Relaxed point defects in MgCd3Te4 (P-43m)

Each is one defect in a periodic cell, named by the atoms that it adds and removes. Nearby atoms may have rearranged, and its site needn't be the most stable one. Unless it was free, the lattice is the bulk crystal's, which may come from another functional.

Cd in place of one Te atom (Cd19Mg6Te23, charge -4), relaxed in r2SCAN+rVV10:
48
Lattice="6.4977 -6.4977 6.4977 6.4977 -6.4977 -6.4977 6.4977 12.9954 0" pbc="T T T"
Te 11.377 4.867 -4.968
Te 8.104 1.472 -4.85
Cd 7.605 -2.855 -4.088
Cd 9.94 -5.565 -3.923
Cd 7.135 -5.628 -3.826
Cd 12.931 -3.112 -3.225
Cd 9.87 -0.073 -3.202
Cd 6.462 3.094 -3.206
Cd 13.058 3.393 -3.184
Cd 9.844 6.477 -3.162
Te 8.24 -8.01 -1.624
Te 4.967 -4.833 -1.625
Te 14.65 -1.588 -1.575
Te 11.444 1.651 -1.574
Te 8.072 4.871 -1.607
Te 11.498 -4.844 -1.503
Te 8.137 -1.497 -1.468
Te 4.756 1.722 -1.492
Cd 9.734 -9.704 0.033
Mg 12.975 -6.638 -0.013
Cd 3.307 -3.272 0.018
Cd 9.75 -3.253 0.029
Mg 6.377 0.036 -0.005
Mg 13.004 -0.019 0.029
Cd 9.702 3.226 0.021
Mg 12.996 6.466 -0.045
Cd 16.22 -3.356 0.06
Mg 6.404 6.421 0.064
Cd 2.145 2.068 0.3
Te 4.766 4.771 1.518
Te 8.078 -4.907 1.627
Te 14.638 1.534 1.637
Te 8.026 1.646 1.639
Te 11.371 4.873 1.622
Te 8.007 8.126 1.587
Te 11.393 -8.149 1.7
Te 4.85 -1.574 1.67
Te 11.421 -1.602 1.663
Cd 13.009 3.194 3.247
Cd 9.706 6.566 3.208
Cd 9.802 -6.471 3.277
Cd 6.523 -3.161 3.259
Cd 9.605 -0.065 3.252
Te 11.339 8.12 4.848
Te 11.357 1.544 4.858
Te 14.594 4.827 4.864
Te 8.2 -1.712 4.983
Mg 6.626 -6.353 6.456

Cd in place of one Te atom (Cd19Mg6Te23, charge -3, atomic moments summing to 0.4 μB), relaxed in r2SCAN+rVV10:
48
Lattice="6.4977 -6.4977 6.4977 6.4977 -6.4977 -6.4977 6.4977 12.9954 0" pbc="T T T"
Mg 6.721 -6.292 -6.413
Te 11.383 4.874 -4.986
Te 8.069 1.494 -4.857
Cd 7.19 -2.788 -4.198
Cd 9.81 -6.065 -3.908
Cd 7.056 -5.545 -3.778
Cd 12.941 -3.153 -3.254
Cd 9.846 -0.073 -3.226
Cd 6.436 3.132 -3.214
Cd 13.015 3.363 -3.216
Cd 9.832 6.449 -3.185
Te 8.221 -8.038 -1.662
Te 11.402 -4.898 -1.665
Te 11.419 -11.38 -1.576
Te 4.936 -4.852 -1.62
Te 1.612 -1.611 -1.564
Te 8.089 -1.581 -1.606
Te 14.632 -1.603 -1.583
Te 11.426 1.636 -1.585
Te 8.076 4.859 -1.609
Te 4.769 1.731 -1.459
Mg 12.966 -6.544 -0.102
Cd 9.738 -3.282 -0.063
Mg 6.456 0.02 -0.064
Mg 13.002 -0.012 0.03
Cd 9.717 3.226 0.029
Cd 16.196 3.251 0.004
Mg 6.446 6.443 0.049
Mg 12.998 6.462 -0.049
Cd 9.781 9.701 0.036
Cd 16.206 -3.348 0.054
Cd 2.636 2.454 0.725
Te 4.799 4.794 1.512
Te 11.248 -7.971 1.571
Te 8.079 -4.894 1.603
Te 4.987 -1.672 1.599
Te 11.386 -1.639 1.606
Te 8.06 1.606 1.631
Te 11.395 4.874 1.629
Te 8.052 8.099 1.631
Te 14.621 1.557 1.662
Cd 9.752 -6.397 3.339
Cd 6.587 -3.193 3.325
Cd 9.646 -0.091 3.261
Cd 13.013 3.236 3.294
Cd 9.768 6.543 3.269
Te 11.368 1.554 4.87
Te 8.23 -1.711 5.033

One interstitial Mg atom (Cd36Mg13Te48, charge +2), relaxed in r2SCAN+rVV10:
97
Lattice="6.4977 12.9954 6.4977 6.4977 6.4977 -12.9954 -6.4977 12.9954 -6.4977" pbc="T T T"
Cd 3.249 19.504 -16.097
Te 4.87 14.61 -14.604
Te 1.587 17.858 -14.583
Te 4.889 27.605 -14.56
Cd 3.254 16.248 -12.968
Mg 0.005 19.484 -12.975
Mg 6.493 19.488 -12.974
Cd 3.246 22.736 -12.96
Mg 6.494 25.963 -12.988
Te 4.894 11.398 -11.436
Te 1.613 14.569 -11.394
Te -1.646 17.893 -11.391
Te 4.884 17.887 -11.381
Te 1.6 21.09 -11.384
Te 8.094 21.105 -11.393
Te 4.884 24.383 -11.378
Te 8.072 27.575 -11.355
Cd 0.133 16.375 -9.867
Cd 3.238 25.994 -9.755
Cd 0.019 9.746 -9.737
Cd 6.391 9.862 -9.652
Cd 3.295 13.005 -9.748
Cd 9.743 13.043 -9.745
Cd 6.502 16.257 -9.748
Cd 3.253 19.504 -9.744
Cd 9.708 19.504 -9.742
Cd 0.008 22.744 -9.749
Cd 6.491 22.739 -9.747
Cd 9.748 25.969 -9.74
Cd 6.468 29.23 -9.727
Te 4.905 8.069 -8.113
Te 1.656 11.375 -8.128
Te 8.144 11.388 -8.112
Te -1.594 14.607 -8.103
Te 4.919 14.598 -8.108
Te 1.624 17.894 -8.071
Te 8.093 17.895 -8.102
Te 4.895 21.095 -8.105
Te 11.356 21.118 -8.115
Te 1.606 24.385 -8.113
Te 8.095 24.386 -8.109
Te 4.877 27.583 -8.096
Cd 3.298 9.751 -6.507
Mg -3.25 13 -6.525
Mg 0.155 13.004 -6.5
Mg 6.51 12.981 -6.508
Cd 3.297 16.243 -6.502
Cd 9.7 16.25 -6.491
Cd -3.23 16.418 -6.496
Mg 0.005 19.517 -6.498
Mg 6.491 19.496 -6.495
Mg 12.845 19.476 -6.499
Cd 3.248 22.745 -6.536
Cd 9.712 22.747 -6.498
Mg 6.491 25.985 -6.514
Te 1.614 8.109 -4.936
Te -1.606 11.401 -4.908
Te 4.909 11.387 -4.895
Te -4.894 14.599 -4.914
Te 1.642 14.632 -4.873
Te 8.092 14.59 -4.897
Te 4.902 17.889 -4.885
Te 11.352 17.862 -4.863
Te 1.638 21.103 -4.894
Te 8.095 21.104 -4.892
Te 4.912 24.354 -4.91
Te -1.573 17.924 -4.848
Cd -0.136 22.629 -3.376
Cd 3.25 26.002 -3.415
Cd 3.289 13.003 -3.258
Cd 6.499 16.233 -3.255
Cd -0.021 3.256 -3.236
Cd 3.256 6.549 -3.247
Cd 0.115 9.651 -3.156
Cd 0.033 16.256 -3.228
Cd 3.25 19.469 -3.248
Cd 9.713 19.499 -3.247
Te 1.593 4.929 -1.637
Te 4.898 8.122 -1.598
Te 1.614 11.425 -1.615
Te -1.58 14.629 -1.582
Te 4.901 14.602 -1.601
Te 1.625 17.889 -1.587
Te 8.098 17.883 -1.611
Te 4.916 21.074 -1.624
Te 1.598 24.387 -1.614
Mg 0.014 6.532 -0.006
Cd 3.245 9.762 -0.01
Mg 6.502 12.985 -0.022
Cd 3.26 16.227 0.009
Cd 9.741 16.243 -0.027
Mg 6.495 19.463 0.004
Cd 3.231 22.583 -0.005
Te 1.611 8.127 1.599
Te 4.871 11.426 1.599
Te 8.068 14.632 1.584
Te 4.885 17.883 1.613

One interstitial Cd atom (Cd37Mg12Te48, charge +2), relaxed in r2SCAN+rVV10:
97
Lattice="6.4977 12.9954 6.4977 6.4977 6.4977 -12.9954 -6.4977 12.9954 -6.4977" pbc="T T T"
Te 1.573 21.142 -17.867
Cd 3.244 19.517 -16.1
Te 4.867 14.6 -14.586
Te 1.586 17.869 -14.582
Te 4.914 21.139 -14.576
Te 4.876 27.604 -14.547
Cd 3.258 16.263 -12.973
Mg 0.01 19.499 -12.976
Mg 6.486 19.502 -12.969
Cd 3.25 22.742 -12.951
Mg 6.495 25.974 -12.977
Te 4.88 11.41 -11.425
Te 1.617 14.583 -11.397
Te -1.644 17.909 -11.396
Te 4.884 17.896 -11.374
Te 1.601 21.098 -11.375
Te 8.091 21.114 -11.387
Te 4.884 24.393 -11.37
Te 8.068 27.589 -11.345
Cd 0.167 16.421 -9.889
Cd 0.014 9.763 -9.718
Cd 3.285 13.024 -9.738
Cd 9.74 13.041 -9.741
Cd 6.5 16.269 -9.736
Cd 3.263 19.52 -9.736
Cd 9.702 19.518 -9.728
Cd 0.007 22.751 -9.74
Cd 6.492 22.75 -9.74
Cd 3.238 26 -9.745
Cd 9.742 25.976 -9.739
Cd 6.459 29.24 -9.72
Cd 6.353 9.907 -9.6
Te 4.886 8.079 -8.096
Te 1.648 11.395 -8.115
Te 8.144 11.406 -8.086
Te 4.917 14.61 -8.096
Te -1.562 14.652 -8.126
Te 1.639 17.91 -8.061
Te 8.087 17.907 -8.09
Te 4.899 21.108 -8.094
Te 11.357 21.122 -8.101
Te 1.606 24.392 -8.102
Te 8.094 24.396 -8.1
Te 4.876 27.589 -8.086
Cd 3.282 9.766 -6.492
Cd -3.252 13.011 -6.518
Mg 0.131 13.016 -6.489
Mg 6.508 13.001 -6.486
Cd 3.298 16.249 -6.484
Cd 9.699 16.263 -6.479
Cd -3.227 16.417 -6.488
Mg 0.003 19.521 -6.494
Mg 6.485 19.505 -6.48
Mg 12.863 19.485 -6.49
Cd 9.705 22.749 -6.49
Cd 3.249 22.755 -6.523
Mg 6.487 25.991 -6.502
Te 1.617 8.11 -4.923
Te -1.578 11.381 -4.861
Te 4.906 11.395 -4.886
Te 1.635 14.64 -4.867
Te 8.092 14.606 -4.877
Te 4.898 17.902 -4.87
Te 11.354 17.876 -4.857
Te 1.638 21.103 -4.89
Te 8.083 21.118 -4.879
Te 4.905 24.366 -4.893
Te -1.572 17.929 -4.843
Cd -0.17 22.604 -3.395
Cd 3.245 26.012 -3.397
Cd 3.287 13.019 -3.254
Cd -0.029 3.261 -3.224
Cd 3.258 6.544 -3.236
Cd 6.495 16.247 -3.237
Cd 0.035 16.268 -3.217
Cd 3.251 19.484 -3.228
Cd 9.708 19.508 -3.246
Cd 0.141 9.628 -3.111
Te 1.592 4.928 -1.625
Te 4.894 8.128 -1.591
Te 1.617 11.441 -1.6
Te 4.898 14.611 -1.588
Te 1.623 17.899 -1.575
Te 8.097 17.895 -1.598
Te 4.915 21.093 -1.605
Te 1.564 24.361 -1.636
Mg 0.019 6.529 0.011
Cd 3.243 9.77 -0.001
Mg 6.502 12.993 -0.012
Cd 3.257 16.237 0.02
Cd 9.736 16.245 -0.016
Mg 6.492 19.473 0.014
Cd 3.229 22.604 0.011
Te 1.61 8.134 1.611
Te 4.861 11.441 1.607
Te 8.064 14.639 1.599
Te 4.884 17.89 1.622

One Mg vacancy (Cd36Mg11Te48, charge -2), relaxed in r2SCAN+rVV10:
95
Lattice="6.4977 12.9954 6.4977 6.4977 6.4977 -12.9954 -6.4977 12.9954 -6.4977" pbc="T T T"
Te 1.602 17.89 -14.641
Cd 3.226 16.258 -13.026
Mg -0.01 19.475 -13.026
Cd 3.247 22.746 -13.02
Te 4.894 11.35 -11.404
Te 1.602 14.599 -11.396
Te -1.614 17.882 -11.392
Te 4.893 17.879 -11.396
Te 1.599 21.093 -11.405
Te 4.89 24.39 -11.404
Cd 6.597 9.648 -9.849
Cd 3.268 12.968 -9.781
Cd 3.248 19.492 -9.753
Cd 6.512 22.753 -9.763
Cd 3.253 26.013 -9.751
Cd 6.397 29.331 -9.845
Cd -0.041 16.206 -9.734
Cd 6.537 16.269 -9.733
Te 4.901 8.096 -8.138
Te 1.604 11.386 -8.117
Te 8.095 11.374 -8.138
Te -1.651 14.588 -8.101
Te 4.898 14.598 -8.121
Te 1.597 17.879 -8.117
Te 8.154 17.896 -8.112
Te 4.906 21.093 -8.113
Te 1.61 24.386 -8.111
Te 8.123 24.38 -8.111
Te 4.907 27.614 -8.118
Cd 9.837 22.654 -6.623
Cd 3.261 9.721 -6.533
Mg -0.036 12.98 -6.516
Mg 6.516 12.99 -6.517
Cd 3.253 16.237 -6.508
Mg -0.012 19.482 -6.494
Mg 6.542 19.488 -6.508
Cd 3.26 22.737 -6.498
Mg 6.496 25.983 -6.516
Cd -3.355 16.148 -6.399
Cd 9.853 16.34 -6.403
Te -5.074 14.427 -5.075
Te 11.561 18.055 -5.062
Te 1.603 8.105 -4.899
Te -1.648 11.392 -4.905
Te 4.891 11.389 -4.907
Te 1.592 14.595 -4.91
Te 8.12 14.614 -4.924
Te -1.635 17.872 -4.911
Te 4.901 17.885 -4.906
Te 1.595 21.103 -4.899
Te 8.145 21.094 -4.911
Te 4.888 24.39 -4.891
Cd -3.351 13.1 -3.354
Cd 6.495 9.743 -3.25
Cd -0.033 9.765 -3.279
Cd 3.248 13.001 -3.258
Cd -0.019 16.248 -3.26
Cd 6.524 16.244 -3.254
Cd 9.846 19.394 -3.349
Cd 3.261 19.507 -3.263
Cd 6.518 22.714 -3.287
Cd 3.216 6.47 -3.233
Cd -3.226 19.514 -3.234
Cd 0.115 22.828 -3.171
Cd 3.16 25.878 -3.179
Te 1.593 4.853 -1.608
Te -1.606 8.098 -1.61
Te 4.882 8.1 -1.61
Te 1.607 11.381 -1.617
Te -1.62 14.584 -1.629
Te 4.899 14.601 -1.612
Te 1.605 17.891 -1.625
Te 8.127 17.9 -1.627
Te -1.597 21.134 -1.614
Te 4.89 21.111 -1.607
Te 1.447 24.548 -1.459
Cd 3.161 22.828 -0.123
Mg -0.004 6.466 -0.008
Cd 3.268 9.771 0.028
Mg -0.002 12.999 -0.012
Mg 6.501 12.994 0.025
Cd 9.721 16.219 0.006
Cd 3.249 16.256 -0.003
Mg 0.001 19.524 -0.014
Mg 6.498 19.485 -0.017
Te 1.602 8.097 1.593
Te 4.9 11.396 1.636
Te 1.617 14.591 1.6
Te 8.096 14.597 1.631
Te 4.9 17.884 1.609
Te 1.599 21.136 1.584
Cd 3.225 19.519 3.21
Cd 3.349 13.117 3.327
Cd 6.383 16.156 3.324
Te 5.067 14.437 5.053

One Cd vacancy (Cd35Mg12Te48, charge -2), relaxed in r2SCAN+rVV10:
95
Lattice="6.4977 12.9954 6.4977 6.4977 6.4977 -12.9954 -6.4977 12.9954 -6.4977" pbc="T T T"
Mg 0.055 19.576 -19.42
Te 1.408 21.262 -17.744
Cd 3.252 13.016 -16.232
Cd 0.001 16.288 -16.249
Te 1.613 17.925 -14.619
Te 4.841 21.099 -14.616
Te 4.867 27.577 -14.608
Mg -0.082 19.567 -13.08
Cd 3.132 22.846 -13.112
Mg 0.003 13.003 -13.001
Cd 3.228 16.26 -13.028
Mg 6.461 19.509 -13.027
Mg 6.485 25.991 -12.994
Cd 3.354 9.884 -12.902
Mg 6.437 12.915 -12.925
Te 1.624 14.589 -11.392
Te -1.595 17.899 -11.401
Te 4.889 17.885 -11.392
Te 1.601 21.102 -11.426
Te 8.087 21.098 -11.404
Te 4.864 24.368 -11.417
Te 5.101 11.226 -11.232
Cd 3.361 12.896 -9.881
Cd 0.056 9.75 -9.752
Cd 0 16.233 -9.76
Cd 6.493 16.217 -9.751
Cd 3.227 19.511 -9.77
Cd 6.49 22.763 -9.753
Cd 3.25 25.997 -9.766
Cd -3.249 12.998 -9.736
Cd 9.748 19.522 -9.73
Cd 3.352 6.613 -9.64
Cd 9.64 12.891 -9.636
Te 5.086 8.267 -8.266
Te 7.901 11.222 -8.283
Te 1.661 11.393 -8.122
Te -1.608 14.606 -8.094
Te 4.894 14.566 -8.116
Te 1.604 17.888 -8.105
Te 8.099 17.885 -8.11
Te 4.894 21.096 -8.105
Te 11.378 21.114 -8.083
Te 1.602 24.382 -8.116
Te 8.113 24.382 -8.099
Te 4.889 27.605 -8.114
Cd 3.353 9.641 -6.608
Mg 6.578 12.91 -6.583
Cd 3.247 3.268 -6.5
Mg 0.008 6.504 -6.502
Cd -3.249 9.77 -6.504
Mg 0.023 12.967 -6.534
Cd 3.268 16.218 -6.527
Cd 9.76 16.256 -6.483
Mg -0.038 19.46 -6.484
Mg 6.531 19.518 -6.48
Cd 3.246 22.742 -6.496
Cd -3.351 16.116 -6.414
Te 1.622 8.121 -4.918
Te -1.612 11.411 -4.893
Te 4.887 11.385 -4.925
Te 1.595 14.604 -4.901
Te 8.089 14.589 -4.916
Te -1.664 17.879 -4.896
Te 4.891 17.893 -4.904
Te 11.375 17.919 -4.891
Te 1.585 21.097 -4.899
Te 8.153 21.113 -4.901
Te 4.895 24.382 -4.888
Cd -3.353 13.101 -3.386
Cd 3.23 6.487 -3.254
Cd -0.004 9.745 -3.267
Cd 6.488 9.739 -3.285
Cd 3.257 12.981 -3.281
Cd -0.055 16.236 -3.267
Cd 6.516 16.254 -3.259
Cd 3.247 19.497 -3.252
Cd -0.001 3.257 -3.219
Cd -0.019 22.741 -3.23
Te 1.619 4.888 -1.59
Te -1.583 8.098 -1.592
Te 4.891 8.104 -1.611
Te 1.604 11.396 -1.611
Te 4.891 14.605 -1.616
Te 1.589 17.882 -1.623
Te 8.117 17.91 -1.625
Te 4.895 21.113 -1.617
Te 1.583 24.403 -1.6
Cd 3.226 9.729 0.011
Mg 6.496 12.993 -0.004
Cd 3.243 16.252 -0.007
Te 1.609 8.077 1.609
Te 4.88 11.395 1.605
Te 8.099 14.608 1.602
Te 4.889 17.893 1.605
Te 1.602 21.108 1.601
